Relaxed structures from a DFT study of an interstitial O2 molecule in amorphous In-Ga-Zn oxide (In:Ga:Zn = 1:3:6)

They can include metastable forms and reference structures, such as a clean host or a free molecule. Learned potentials proposed many of the starting structures, and made any amorphous part.

A periodic cell (Ga21In7O86Zn42, net moment 2 μB), relaxed in r2SCAN:
156
Lattice="12.3624 0 0 0 12.3624 0 0 0 12.3624" pbc="T T T"
Zn 10.477 8.316 0.099
Zn 11.233 3.107 0.203
O 4.313 10.834 0.234
Ga 6.55 3.807 0.429
In 2.886 8.168 0.507
O 8.689 8.361 0.848
Ga 5.63 9.609 0.774
Zn 10.676 12.235 0.792
O 7.346 2.188 0.863
O 7.296 5.425 0.937
Ga 1.189 1.007 0.999
Zn 8.554 10.317 1.144
O 2.388 3.636 1.158
Zn 3.453 5.248 1.183
O 6.763 10.973 1.33
O 9.851 3.604 1.406
Zn 9.929 5.526 1.377
O 0.061 11.919 1.414
Zn 6.509 0.489 1.451
O 12.008 5.521 1.457
O 2.877 0.757 1.623
O 5.096 4.119 1.619
O 11.68 8.757 1.657
O 2.094 9.916 1.736
Ga 3.331 11.342 1.714
O 0.068 2.267 1.771
Ga 0.387 7.176 1.814
O 4.534 8.533 1.783
O 9.204 0.408 1.959
Ga 8.84 2.268 2.017
O 2.318 6.649 2.003
Ga 0.324 10.241 2.1
Zn 3.889 2.469 2.163
Zn 0.822 4.197 2.202
Ga 6.142 5.493 2.553
Zn 8.475 7.899 2.713
O 5.523 1.335 2.936
O 6.728 7.17 3.089
O 9.547 6.299 3.197
O 8.817 9.836 3.225
O 4.24 11.127 3.283
O 7.192 4.323 3.54
Ga 12.345 2.034 3.645
Zn 4.144 9.209 3.585
O 0.339 7.169 3.73
O 8.496 2.058 3.848
Zn 2.354 6.633 3.927
O 12.25 10.354 3.913
In 9.092 0.01 3.998
O 0.256 3.805 4.045
O 4.81 5.751 4.031
Zn 6.593 2.576 4.075
O 3.536 2.968 4.089
O 1.252 0.789 4.17
Ga 5.172 0.005 4.25
Zn 10.423 9.549 4.343
Ga 8.377 5.404 4.412
O 10.935 1.288 4.531
Zn 11.082 6.409 4.55
Zn 7.388 9.979 4.547
O 2.731 8.42 4.702
Zn 0.781 8.831 4.683
O 6.988 11.939 4.661
Ga 5.877 7.196 4.842
O 5.707 9.119 4.765
Ga 2.692 1.569 5.039
Ga 3.947 4.469 5.068
Zn 12.08 12.008 5.086
Zn 9.686 2.665 5.342
O 9.679 4.589 5.395
O 2.454 5.465 5.416
O 10.092 11.214 5.359
O 10.344 8.042 5.517
O 4.088 0.545 5.648
O 7.442 6.468 5.601
O 6.636 2.229 5.96
In 0.822 4.34 6.006
O 1.786 2.496 6.357
O 11.84 5.873 6.392
O 4.843 7.442 6.425
Zn 7.159 0.445 6.513
Zn 8.581 7.701 6.545
O 7.771 9.444 6.481
Ga 2.875 8.294 6.574
O 0.796 8.858 6.634
O 4.469 4.188 6.904
In 5.64 9.481 7.01
O 0.138 11.997 7.001
Zn 9.305 10.534 7.064
O 9.734 2.402 7.246
Zn 10.11 5.158 7.185
O 3.535 9.889 7.205
Ga 6.026 3.209 7.347
In 11.436 7.75 7.437
O 5.935 11.57 7.489
Zn 1.093 1.179 7.687
Zn 4.379 6.089 7.674
Ga 0.333 10.342 7.743
O 8.642 12.275 7.655
Zn 4.393 0.345 7.915
Zn 10.473 0.73 7.968
O 9.578 6.902 8
O 2.741 7.116 7.985
O 7.402 4.216 8.101
O 10.895 9.787 8.069
Zn 2.839 3.28 8.226
O 1.135 4.316 8.181
O 2.801 1.367 8.546
O 5.551 1.991 8.625
Zn 1.301 6.148 8.599
Ga 8.877 3.192 8.654
O 12.026 1.812 8.847
Zn 7.254 11.466 8.911
O 10.175 4.479 9.079
O 5.498 8.946 9.085
O 1.257 9.89 9.219
Zn 11.98 3.697 9.306
In 3.384 9.889 9.311
O 5.121 5.934 9.434
O 12.155 6.948 9.384
Zn 7.013 5.425 9.515
O 8.433 10.009 9.47
O 10.587 12.065 9.711
O 4.023 11.773 9.768
Ga 10.2 10.248 9.921
Zn 9.861 6.384 9.951
Zn 7.221 8.673 10.005
O 8.211 2.284 10.096
O 3.098 3.716 10.218
Ga 6.276 1.978 10.325
O 7.918 6.832 10.352
Zn 12.079 0.901 10.528
Zn 3.189 1.176 10.46
Zn 0.603 8.473 10.455
O 6.936 0.081 10.59
Zn 4.794 7.607 10.55
Ga 4.446 4.786 10.738
O 3.105 8.535 10.852
O 11.142 9.077 10.877
In 8.988 0.512 10.954
O 6.128 3.906 10.984
O 0.01 4.027 11.252
O 0.594 11.136 11.301
Zn 5.181 11.935 11.321
O 1.409 1.384 11.528
O 4.86 1.53 11.509
Zn 1.821 3.384 11.639
O 1.771 11.085 11.595
Zn 12.193 5.902 11.714
O 6.194 8.483 11.784
O 10.709 1.392 11.865
O 10.289 6.358 11.906
O 4.105 6.106 11.966
O 9.517 11.127 12.05
O 0.922 7.466 12.221
Zn 7.547 7.055 12.284

A periodic cell (Ga21In7O86Zn42, net moment 2 μB), relaxed in HSE06:
156
Lattice="12.3624 0 0 0 12.3624 0 0 0 12.3624" pbc="T T T"
Zn 10.479 8.328 0.092
Zn 11.219 3.098 0.205
O 4.322 10.858 0.235
Ga 6.538 3.807 0.435
In 2.876 8.187 0.507
Ga 5.621 9.62 0.761
Zn 10.66 12.266 0.827
O 7.341 2.201 0.892
O 7.278 5.423 0.933
O 8.697 8.348 0.852
Ga 1.186 1.008 1.007
O 2.38 3.643 1.161
Zn 3.446 5.254 1.177
Zn 8.54 10.297 1.168
O 6.755 10.969 1.335
O 9.849 3.611 1.414
Zn 9.942 5.53 1.381
O 0.058 11.922 1.412
Zn 6.535 0.485 1.488
O 12.019 5.532 1.46
O 2.871 0.759 1.625
O 5.09 4.123 1.626
O 11.706 8.764 1.636
O 2.096 9.934 1.721
Ga 3.341 11.351 1.712
O 0.064 2.264 1.779
Ga 0.395 7.186 1.807
O 4.521 8.556 1.768
O 9.199 0.443 2.001
Ga 8.828 2.298 2.044
O 2.317 6.667 1.992
Ga 0.332 10.25 2.096
Zn 3.883 2.475 2.176
Zn 0.812 4.192 2.206
Ga 6.145 5.484 2.558
Zn 8.46 7.884 2.712
O 5.527 1.337 2.95
O 6.71 7.163 3.083
O 9.548 6.296 3.2
O 8.806 9.805 3.234
O 4.242 11.136 3.281
O 7.204 4.324 3.535
Zn 4.159 9.219 3.584
Ga 12.347 2.037 3.653
O 0.342 7.183 3.721
O 8.506 2.082 3.876
Zn 2.346 6.645 3.921
O 12.26 10.346 3.905
In 9.097 0.052 4.024
O 4.826 5.736 4.047
Zn 6.597 2.582 4.089
O 3.542 2.965 4.105
O 0.257 3.803 4.051
O 1.257 0.8 4.162
Ga 5.168 0.011 4.252
Zn 10.425 9.559 4.322
Ga 8.385 5.4 4.409
Zn 11.09 6.419 4.55
O 10.946 1.303 4.554
Zn 7.383 9.993 4.553
O 2.745 8.417 4.702
Zn 0.8 8.837 4.686
O 6.992 11.952 4.653
Ga 5.883 7.189 4.84
O 5.711 9.11 4.771
Ga 2.689 1.572 5.045
Ga 3.947 4.469 5.075
Zn 12.102 12.006 5.082
O 10.099 11.226 5.331
Zn 9.708 2.686 5.365
O 9.682 4.604 5.403
O 2.448 5.453 5.392
O 10.359 8.055 5.51
O 4.078 0.538 5.641
O 7.454 6.473 5.585
O 6.611 2.231 5.969
In 0.829 4.343 5.999
O 1.771 2.498 6.35
O 11.85 5.869 6.39
O 4.858 7.438 6.425
Zn 7.131 0.445 6.514
Zn 8.59 7.705 6.527
O 7.772 9.444 6.481
Ga 2.9 8.274 6.567
O 0.808 8.831 6.633
O 4.466 4.189 6.908
In 5.647 9.471 7.011
Zn 9.313 10.541 7.027
O 0.24 11.951 6.965
Zn 10.117 5.171 7.193
O 3.546 9.861 7.212
O 9.701 2.421 7.268
Ga 6.015 3.208 7.356
In 11.437 7.755 7.416
O 5.93 11.554 7.482
O 8.638 12.268 7.628
Zn 1.084 1.173 7.68
Zn 4.397 6.09 7.68
Ga 0.378 10.318 7.732
Zn 4.383 0.331 7.917
Zn 10.414 0.763 8.012
O 9.588 6.919 7.988
O 2.745 7.091 7.962
O 10.917 9.801 8.039
O 7.383 4.211 8.122
Zn 2.821 3.277 8.232
O 1.119 4.309 8.171
O 2.792 1.37 8.541
O 5.559 1.977 8.622
Zn 1.292 6.145 8.571
Ga 8.857 3.206 8.68
O 12.009 1.8 8.837
Zn 7.264 11.461 8.893
O 10.163 4.483 9.084
O 5.509 8.934 9.075
O 1.274 9.863 9.221
Zn 11.968 3.693 9.302
O 12.15 6.956 9.344
In 3.396 9.861 9.307
O 5.117 5.925 9.445
Zn 6.999 5.419 9.54
O 8.437 10.009 9.466
O 3.999 11.753 9.749
O 10.558 12.063 9.722
Zn 9.867 6.397 9.947
Ga 10.21 10.236 9.852
Zn 7.228 8.67 10.001
O 8.213 2.26 10.105
O 3.09 3.714 10.223
Ga 6.28 1.964 10.319
Zn 3.187 1.177 10.446
O 7.923 6.828 10.351
Zn 0.564 8.462 10.441
Zn 12.055 0.926 10.534
O 6.941 0.068 10.578
Zn 4.81 7.596 10.573
Ga 4.443 4.772 10.739
O 3.154 8.553 10.876
O 11.111 9.081 10.852
In 8.975 0.48 10.978
O 6.121 3.893 10.992
O 0.003 4.019 11.253
O 0.59 11.113 11.321
Zn 5.17 11.929 11.284
O 1.398 1.375 11.536
O 4.861 1.519 11.482
Zn 1.813 3.374 11.644
O 1.753 11.07 11.575
Zn 12.192 5.892 11.736
O 6.207 8.492 11.786
O 10.688 1.392 11.865
O 10.298 6.364 11.907
O 4.107 6.087 11.961
O 9.504 11.149 12.111
O 0.93 7.468 12.203
Zn 7.553 7.056 12.284

A periodic cell (Ga21In7O86Zn42, charge -1, net moment 1 μB), relaxed in r2SCAN:
156
Lattice="12.3624 0 0 0 12.3624 0 0 0 12.3624" pbc="T T T"
O 4.184 10.757 0.142
Zn 11.315 3.039 0.183
Zn 10.432 8.344 0.189
Ga 6.634 3.9 0.443
In 2.82 8.308 0.516
Ga 5.593 9.634 0.745
O 7.389 2.268 0.84
Zn 10.726 12.198 0.794
Ga 1.186 0.885 0.881
O 8.613 8.469 0.862
O 7.409 5.49 0.969
Zn 6.176 0.714 1.106
Zn 3.518 5.361 1.141
Zn 8.459 10.448 1.12
O 6.657 11.128 1.098
O 2.485 3.727 1.169
O 9.923 3.536 1.392
Zn 9.904 5.465 1.398
O 12.03 5.506 1.504
O 2.872 0.757 1.592
O 5.16 4.222 1.611
O 0.201 2.286 1.695
O 11.609 8.736 1.726
Ga 3.328 11.354 1.679
O 12.347 12.048 1.741
Ga 0.379 7.176 1.835
O 4.535 8.541 1.772
O 2.092 9.935 1.819
O 9.219 0.374 1.905
Ga 8.858 2.223 1.986
O 2.345 6.714 1.984
Ga 0.287 10.258 2.014
Zn 3.856 2.536 2.162
Zn 0.881 4.192 2.204
Ga 6.181 5.532 2.588
Zn 8.487 7.926 2.703
O 5.501 1.404 2.868
O 6.74 7.213 3.12
O 9.549 6.31 3.209
O 8.782 9.896 3.214
O 4.321 11.128 3.196
Ga 0.042 1.972 3.547
O 7.216 4.348 3.571
Zn 4.154 9.225 3.575
O 0.38 7.168 3.746
O 8.52 2.049 3.825
Zn 2.393 6.638 3.917
O 12.261 10.321 3.891
In 9.108 12.352 3.94
O 0.308 3.74 4.037
Zn 6.625 2.576 4.054
O 3.554 2.997 4.098
O 4.839 5.777 4.068
Ga 5.204 0.041 4.159
O 1.3 0.776 4.199
Zn 10.439 9.549 4.285
O 10.968 1.268 4.437
Ga 8.407 5.411 4.455
Zn 11.106 6.415 4.536
Zn 7.377 9.997 4.562
O 7.002 11.967 4.621
O 2.767 8.421 4.721
Zn 0.833 8.858 4.665
O 5.693 9.146 4.786
Ga 5.897 7.225 4.874
Ga 2.732 1.577 5.037
Zn 12.104 11.99 5.03
Ga 3.986 4.479 5.092
Zn 9.772 2.654 5.297
O 10.108 11.212 5.322
O 9.71 4.583 5.422
O 2.478 5.464 5.413
O 10.359 8.052 5.489
O 4.135 0.538 5.583
O 7.462 6.485 5.631
O 6.637 2.241 5.96
In 0.856 4.318 5.996
O 1.848 2.497 6.38
O 11.887 5.87 6.367
Zn 7.196 0.457 6.46
O 4.869 7.467 6.457
O 7.765 9.449 6.479
Zn 8.617 7.724 6.554
Ga 2.883 8.306 6.6
O 0.836 8.895 6.641
O 4.517 4.181 6.924
In 5.626 9.503 7.04
Zn 9.319 10.538 7.01
O 0.109 12.018 6.981
O 9.824 2.342 7.202
Zn 10.177 5.16 7.221
O 3.512 9.908 7.254
Ga 6.074 3.196 7.39
In 11.489 7.752 7.389
O 5.956 11.594 7.462
O 8.68 12.284 7.607
Zn 1.149 1.159 7.684
Zn 4.405 6.088 7.679
Ga 0.32 10.369 7.751
Zn 4.441 0.35 7.924
Zn 10.575 0.676 7.92
O 9.625 6.921 7.997
O 2.76 7.095 7.982
O 10.892 9.769 8.023
O 7.491 4.18 8.101
Zn 2.874 3.258 8.242
O 1.181 4.302 8.202
O 2.866 1.337 8.541
Ga 8.99 3.153 8.627
Zn 1.317 6.134 8.628
O 5.617 1.993 8.705
O 12.106 1.732 8.899
Zn 7.303 11.524 8.855
O 10.271 4.429 9.039
O 5.435 8.959 9.107
Zn 12.03 3.623 9.343
O 12.219 7.04 9.348
O 1.187 10.015 9.291
Zn 7.177 5.519 9.397
O 5.239 5.903 9.392
In 3.318 9.921 9.364
O 8.385 10.012 9.404
O 10.648 11.961 9.663
O 4.072 11.784 9.791
Ga 10.149 10.183 9.867
Zn 9.977 6.828 10.013
Zn 7.159 8.729 10.016
O 8.332 2.242 10.081
O 3.239 3.6 10.238
O 7.959 6.92 10.335
Ga 6.406 1.951 10.389
Zn 12.263 0.662 10.499
Zn 3.271 1.156 10.501
Zn 0.48 8.601 10.533
O 7.039 0.054 10.571
Zn 4.757 7.573 10.55
Ga 4.574 4.731 10.68
O 10.774 8.721 10.698
O 3.061 8.507 10.846
In 9.118 0.476 10.914
O 6.221 3.856 11.002
O 0.076 4.053 11.266
Zn 5.295 11.783 11.273
O 1.548 1.48 11.49
O 5.076 1.394 11.702
Zn 1.897 3.432 11.661
O 0.889 11.503 11.666
O 10.871 1.304 11.819
Zn 12.156 5.892 11.781
O 6.164 8.49 11.772
O 4.178 6.064 11.866
O 10.266 6.37 12
O 0.374 10.334 12.013
O 9.598 11.074 12.027
Zn 7.572 7.105 12.267
O 0.856 7.508 12.256

A periodic cell (Ga21In7O86Zn42, charge -1, net moment 1 μB), relaxed in HSE06:
156
Lattice="12.3624 0 0 0 12.3624 0 0 0 12.3624" pbc="T T T"
O 4.186 10.77 0.141
Zn 11.304 3.03 0.183
Zn 10.434 8.361 0.178
Ga 6.622 3.902 0.449
In 2.81 8.322 0.518
Ga 5.583 9.639 0.733
Zn 10.715 12.228 0.82
Ga 1.189 0.894 0.897
O 7.385 2.285 0.866
O 8.619 8.459 0.859
O 7.389 5.492 0.966
Zn 6.182 0.718 1.111
Zn 3.51 5.364 1.136
Zn 8.444 10.432 1.138
O 6.648 11.124 1.09
O 2.478 3.73 1.175
O 9.92 3.544 1.394
Zn 9.922 5.471 1.4
O 12.037 5.516 1.507
O 2.871 0.754 1.599
O 5.154 4.23 1.618
O 0.193 2.283 1.708
O 11.631 8.744 1.709
Ga 3.334 11.355 1.677
O 12.358 12.04 1.722
Ga 0.388 7.183 1.827
O 4.522 8.556 1.758
O 2.096 9.942 1.815
O 9.226 0.41 1.941
Ga 8.851 2.249 2.007
O 2.346 6.725 1.98
Ga 0.297 10.261 2.018
Zn 3.853 2.545 2.175
Zn 0.871 4.189 2.207
Ga 6.184 5.526 2.595
Zn 8.472 7.914 2.697
O 5.504 1.407 2.874
O 6.725 7.207 3.117
O 9.55 6.309 3.212
O 8.769 9.868 3.217
O 4.327 11.131 3.189
Ga 0.042 1.983 3.562
O 7.225 4.349 3.571
Zn 4.166 9.231 3.574
O 0.381 7.179 3.736
O 8.526 2.07 3.847
Zn 2.384 6.65 3.917
O 12.267 10.319 3.888
In 9.105 0.025 3.956
O 0.312 3.744 4.046
Zn 6.626 2.58 4.066
O 3.562 2.997 4.113
O 4.856 5.766 4.087
Ga 5.201 0.044 4.151
O 1.3 0.791 4.199
Zn 10.437 9.558 4.265
O 10.973 1.283 4.453
Ga 8.414 5.409 4.452
Zn 11.113 6.423 4.537
Zn 7.371 10.009 4.567
O 7.004 11.977 4.613
O 2.776 8.422 4.724
Zn 0.843 8.861 4.666
O 5.695 9.138 4.792
Ga 5.904 7.22 4.876
Ga 2.732 1.581 5.04
Zn 12.112 11.994 5.024
Ga 3.988 4.48 5.1
Zn 9.78 2.668 5.32
O 10.103 11.223 5.291
O 9.712 4.595 5.429
O 2.476 5.454 5.394
O 10.374 8.063 5.484
O 4.127 0.53 5.567
O 7.475 6.49 5.617
O 6.615 2.239 5.97
In 0.867 4.323 5.994
O 1.842 2.499 6.376
O 11.897 5.867 6.369
Zn 7.169 0.45 6.46
O 4.884 7.468 6.46
Zn 8.628 7.727 6.538
O 7.762 9.446 6.479
Ga 2.897 8.297 6.596
O 0.84 8.883 6.638
O 4.518 4.182 6.927
In 5.628 9.494 7.043
Zn 9.321 10.542 6.974
O 0.14 11.998 6.966
O 9.8 2.342 7.22
Zn 10.184 5.169 7.229
O 3.52 9.888 7.263
Ga 6.067 3.192 7.399
In 11.492 7.754 7.373
O 5.949 11.579 7.461
O 8.677 12.274 7.583
Zn 1.141 1.157 7.676
Zn 4.417 6.091 7.682
Ga 0.344 10.358 7.737
Zn 4.439 0.34 7.94
Zn 10.552 0.685 7.94
O 9.639 6.935 7.988
O 2.759 7.075 7.958
O 10.903 9.776 7.996
O 7.48 4.168 8.118
O 1.171 4.296 8.195
Zn 2.86 3.25 8.252
O 2.858 1.332 8.54
Ga 8.977 3.15 8.646
Zn 1.31 6.131 8.609
O 5.619 1.987 8.711
Zn 7.316 11.516 8.84
O 12.099 1.721 8.894
O 10.262 4.419 9.037
O 5.438 8.954 9.101
Zn 12.022 3.617 9.342
O 12.219 7.053 9.318
O 1.202 10.003 9.275
Zn 7.164 5.512 9.411
O 5.235 5.894 9.399
In 3.325 9.907 9.363
O 8.386 10.005 9.402
O 10.619 11.955 9.669
Ga 10.157 10.169 9.802
O 4.056 11.771 9.789
Zn 9.98 6.849 10.01
Zn 7.157 8.723 10.012
O 8.334 2.219 10.092
O 3.234 3.597 10.241
O 7.963 6.917 10.33
Ga 6.412 1.94 10.39
Zn 12.242 0.674 10.508
Zn 3.257 1.142 10.498
Zn 0.477 8.596 10.519
O 7.044 0.042 10.556
Zn 4.76 7.565 10.569
Ga 4.572 4.719 10.68
O 10.777 8.741 10.685
In 9.108 0.445 10.932
O 3.082 8.52 10.861
O 6.212 3.844 11.011
O 0.073 4.05 11.269
Zn 5.293 11.782 11.257
O 1.544 1.472 11.506
O 5.094 1.38 11.702
Zn 1.892 3.422 11.666
O 0.88 11.489 11.656
O 10.852 1.304 11.816
Zn 12.156 5.887 11.794
O 6.166 8.493 11.772
O 4.171 6.045 11.859
O 10.276 6.383 11.998
O 0.414 10.33 12
O 9.586 11.094 12.079
O 0.868 7.503 12.249
Zn 7.577 7.104 12.263

A periodic cell (Ga21In7O86Zn42, charge -2), relaxed in r2SCAN:
156
Lattice="12.3624 0 0 0 12.3624 0 0 0 12.3624" pbc="T T T"
O 4.176 10.757 0.15
Zn 11.362 3.025 0.174
Zn 10.439 8.297 0.242
Ga 6.65 3.897 0.439
In 2.791 8.373 0.535
Zn 10.781 12.095 0.703
Ga 1.157 0.79 0.789
O 7.413 2.255 0.807
Ga 5.589 9.64 0.752
O 8.606 8.485 0.869
O 7.437 5.482 0.97
Zn 6.16 0.731 1.089
Zn 3.546 5.402 1.136
Zn 8.454 10.47 1.111
O 6.649 11.142 1.074
O 2.514 3.776 1.171
O 9.949 3.502 1.384
Zn 9.926 5.431 1.41
O 12.045 5.497 1.515
O 2.84 0.758 1.58
O 0.258 2.279 1.636
O 5.184 4.221 1.61
Ga 3.313 11.367 1.688
O 4.533 8.552 1.781
O 11.585 8.698 1.777
O 9.232 0.295 1.851
Ga 8.9 2.155 1.931
Ga 0.386 7.169 1.854
O 2.082 9.952 1.862
Ga 0.249 10.286 1.905
O 12.279 12.118 1.884
O 2.361 6.744 1.984
Zn 3.821 2.525 2.142
Zn 0.889 4.166 2.209
Ga 6.197 5.524 2.59
Zn 8.493 7.928 2.708
O 5.501 1.408 2.854
O 6.746 7.208 3.12
O 9.557 6.306 3.214
O 8.778 9.895 3.221
O 4.328 11.137 3.194
Ga 0.068 1.873 3.462
O 7.225 4.346 3.586
Zn 4.152 9.237 3.586
O 8.546 2.015 3.772
O 0.401 7.158 3.766
Zn 2.409 6.646 3.919
O 12.252 10.306 3.866
In 9.14 12.314 3.906
Zn 6.66 2.558 4.026
O 0.317 3.65 4.023
O 3.555 2.984 4.087
O 4.842 5.778 4.062
Ga 5.214 0.049 4.153
O 1.324 0.737 4.221
Zn 10.454 9.544 4.281
O 10.983 1.226 4.392
Ga 8.422 5.403 4.464
Zn 11.113 6.442 4.54
Zn 7.387 9.999 4.59
O 7.01 11.966 4.606
O 2.771 8.426 4.741
Zn 0.845 8.881 4.65
O 5.696 9.144 4.79
Ga 5.899 7.222 4.878
Ga 2.735 1.575 5.042
Zn 12.114 11.953 5.02
Ga 3.987 4.47 5.074
Zn 9.821 2.628 5.247
O 10.092 11.194 5.342
O 9.719 4.555 5.419
O 2.47 5.438 5.386
O 10.353 8.052 5.499
O 4.151 0.544 5.585
O 7.471 6.482 5.63
O 6.655 2.232 5.939
In 0.843 4.299 5.971
Zn 7.212 0.443 6.444
O 1.86 2.494 6.391
O 11.895 5.879 6.358
O 4.875 7.463 6.464
O 7.758 9.445 6.499
Zn 8.618 7.725 6.562
Ga 2.842 8.309 6.624
O 0.836 8.91 6.656
O 4.533 4.187 6.894
O 0.094 12.011 6.986
In 5.612 9.492 7.052
Zn 9.33 10.52 7.063
O 9.846 2.308 7.16
Zn 10.207 5.154 7.21
O 3.496 9.897 7.283
Ga 6.081 3.198 7.358
In 11.483 7.763 7.412
O 5.951 11.587 7.448
O 8.669 12.28 7.611
Zn 1.149 1.147 7.689
Zn 4.389 6.077 7.675
Ga 0.282 10.37 7.793
Zn 4.449 0.361 7.904
Zn 10.589 0.652 7.912
O 9.62 6.898 7.998
O 2.729 7.055 7.966
O 7.504 4.188 8.054
O 10.883 9.752 8.059
O 1.149 4.303 8.183
Zn 2.845 3.259 8.257
O 2.875 1.331 8.537
Ga 8.998 3.141 8.566
O 5.614 2.007 8.68
Zn 1.27 6.132 8.663
O 12.122 1.686 8.933
Zn 7.292 11.528 8.853
O 10.291 4.389 9.007
O 5.422 8.961 9.12
Zn 7.217 5.55 9.332
O 1.164 10.071 9.345
Zn 12.041 3.579 9.358
O 5.278 5.925 9.367
O 12.202 7.082 9.389
In 3.296 9.929 9.391
O 8.364 10.002 9.386
O 10.607 11.97 9.655
O 4.098 11.778 9.787
O 8.309 2.28 10.035
Zn 10 6.872 10.02
Zn 7.147 8.725 10.016
Ga 10.057 10.243 10.054
O 3.224 3.713 10.192
O 7.972 6.925 10.333
Ga 6.384 1.963 10.372
Zn 12.283 0.565 10.522
Zn 3.232 1.081 10.5
O 7.036 0.082 10.556
Zn 4.766 7.583 10.568
Ga 4.607 4.761 10.658
O 10.725 8.724 10.744
Zn 0.414 8.759 10.672
In 9.109 0.56 10.897
O 3.075 8.512 10.869
O 6.223 3.849 11.001
O 0.092 4.073 11.26
Zn 5.305 11.785 11.286
O 1.609 1.556 11.46
O 5.072 1.395 11.7
Zn 1.934 3.465 11.661
O 10.851 1.3 11.827
Zn 12.166 5.908 11.771
O 6.178 8.498 11.784
O 0.873 11.655 11.796
O 4.256 6.076 11.873
O 9.521 11.077 11.929
O 10.264 6.353 12.014
O 0.163 10.418 12.201
Zn 7.584 7.102 12.269
O 0.846 7.523 12.276

A periodic cell (Ga21In7O86Zn42, charge -2), relaxed in HSE06:
156
Lattice="12.3624 0 0 0 12.3624 0 0 0 12.3624" pbc="T T T"
O 4.181 10.773 0.147
Zn 11.36 3.019 0.178
Zn 10.451 8.287 0.241
Ga 6.64 3.902 0.442
In 2.782 8.378 0.537
Ga 5.576 9.642 0.736
Zn 10.761 12.13 0.721
Ga 1.154 0.781 0.796
O 7.412 2.272 0.825
O 8.617 8.476 0.864
O 7.428 5.481 0.967
Zn 6.17 0.736 1.093
Zn 3.542 5.4 1.137
Zn 8.44 10.451 1.11
O 6.645 11.137 1.053
O 2.512 3.774 1.176
O 9.952 3.503 1.39
Zn 9.94 5.43 1.412
O 12.057 5.502 1.517
O 2.832 0.746 1.583
O 0.255 2.269 1.643
O 5.183 4.234 1.615
Ga 3.317 11.362 1.685
O 4.518 8.571 1.77
O 11.605 8.695 1.768
O 2.08 9.957 1.849
O 9.223 0.315 1.869
Ga 8.894 2.173 1.946
Ga 0.398 7.171 1.852
Ga 0.252 10.285 1.895
O 12.274 12.109 1.877
O 2.363 6.751 1.983
Zn 3.811 2.522 2.153
Zn 0.884 4.159 2.211
Ga 6.206 5.517 2.598
Zn 8.48 7.92 2.703
O 5.504 1.407 2.857
O 6.735 7.203 3.114
O 9.562 6.306 3.212
O 8.769 9.877 3.222
O 4.332 11.14 3.188
Ga 0.071 1.88 3.471
O 7.239 4.344 3.586
Zn 4.169 9.244 3.589
O 8.552 2.022 3.783
O 0.407 7.166 3.761
Zn 2.406 6.663 3.923
O 12.252 10.304 3.86
In 9.136 12.334 3.909
Zn 6.666 2.557 4.038
O 0.323 3.65 4.03
Ga 5.212 0.05 4.148
O 3.565 2.979 4.099
O 4.862 5.767 4.08
O 1.324 0.749 4.225
Zn 10.45 9.556 4.271
O 10.985 1.232 4.391
Ga 8.438 5.398 4.457
Zn 11.123 6.45 4.543
Zn 0.852 8.887 4.648
Zn 7.391 10.011 4.605
O 7.011 11.975 4.6
O 2.78 8.432 4.747
O 5.707 9.136 4.793
Ga 5.913 7.217 4.881
Ga 2.735 1.578 5.047
Zn 12.116 11.954 5.011
Ga 3.993 4.468 5.078
Zn 9.831 2.635 5.259
O 10.076 11.205 5.32
O 9.734 4.563 5.418
O 2.471 5.425 5.363
O 10.368 8.061 5.494
O 4.144 0.536 5.572
O 7.493 6.486 5.61
O 6.639 2.225 5.947
In 0.856 4.305 5.966
Zn 7.196 0.433 6.446
O 1.854 2.497 6.388
O 11.913 5.882 6.363
O 4.907 7.465 6.469
Zn 8.63 7.726 6.548
O 7.759 9.441 6.509
Ga 2.83 8.32 6.626
O 0.841 8.912 6.653
O 4.538 4.19 6.893
O 0.101 12.002 6.978
In 5.614 9.479 7.055
Zn 9.339 10.52 7.056
O 9.827 2.3 7.168
Zn 10.222 5.166 7.212
O 3.508 9.885 7.295
Ga 6.075 3.195 7.361
In 11.481 7.776 7.403
O 5.947 11.57 7.451
O 8.667 12.271 7.602
Zn 1.138 1.149 7.68
Zn 4.4 6.087 7.671
Ga 0.284 10.367 7.79
Zn 4.449 0.35 7.913
Zn 10.581 0.651 7.918
O 2.727 7.043 7.935
O 9.632 6.907 7.989
O 10.892 9.755 8.042
O 7.494 4.179 8.062
O 1.142 4.299 8.177
Zn 2.832 3.25 8.267
O 2.865 1.322 8.531
Ga 8.989 3.141 8.566
Zn 1.263 6.133 8.636
O 5.612 2.006 8.683
Zn 7.303 11.518 8.845
O 12.117 1.677 8.934
O 10.287 4.377 8.995
O 5.422 8.956 9.118
Zn 7.199 5.536 9.349
O 1.179 10.069 9.331
Zn 12.036 3.574 9.357
O 5.268 5.917 9.373
O 12.207 7.1 9.361
In 3.301 9.924 9.393
O 8.362 9.999 9.411
O 10.583 11.97 9.665
O 4.088 11.77 9.787
O 8.306 2.281 10.037
Zn 10.001 6.895 10.013
Zn 7.142 8.712 10.013
Ga 10.035 10.257 10.099
O 3.221 3.703 10.197
O 7.975 6.917 10.329
Ga 6.385 1.962 10.37
O 7.046 0.086 10.544
Zn 12.265 0.568 10.53
Zn 3.214 1.067 10.49
Zn 4.761 7.578 10.582
Ga 4.598 4.753 10.657
O 10.73 8.735 10.743
Zn 0.414 8.76 10.658
In 9.101 0.565 10.896
O 3.088 8.532 10.883
O 6.211 3.846 11.009
O 0.093 4.069 11.263
Zn 5.308 11.792 11.273
O 1.604 1.543 11.47
O 5.091 1.389 11.702
Zn 1.93 3.449 11.667
O 10.829 1.308 11.823
Zn 12.171 5.903 11.784
O 6.177 8.493 11.787
O 0.843 11.652 11.803
O 4.233 6.062 11.864
O 9.515 11.092 11.941
O 10.274 6.352 12.011
O 0.177 10.429 12.198
Zn 7.591 7.099 12.265
O 0.855 7.522 12.272
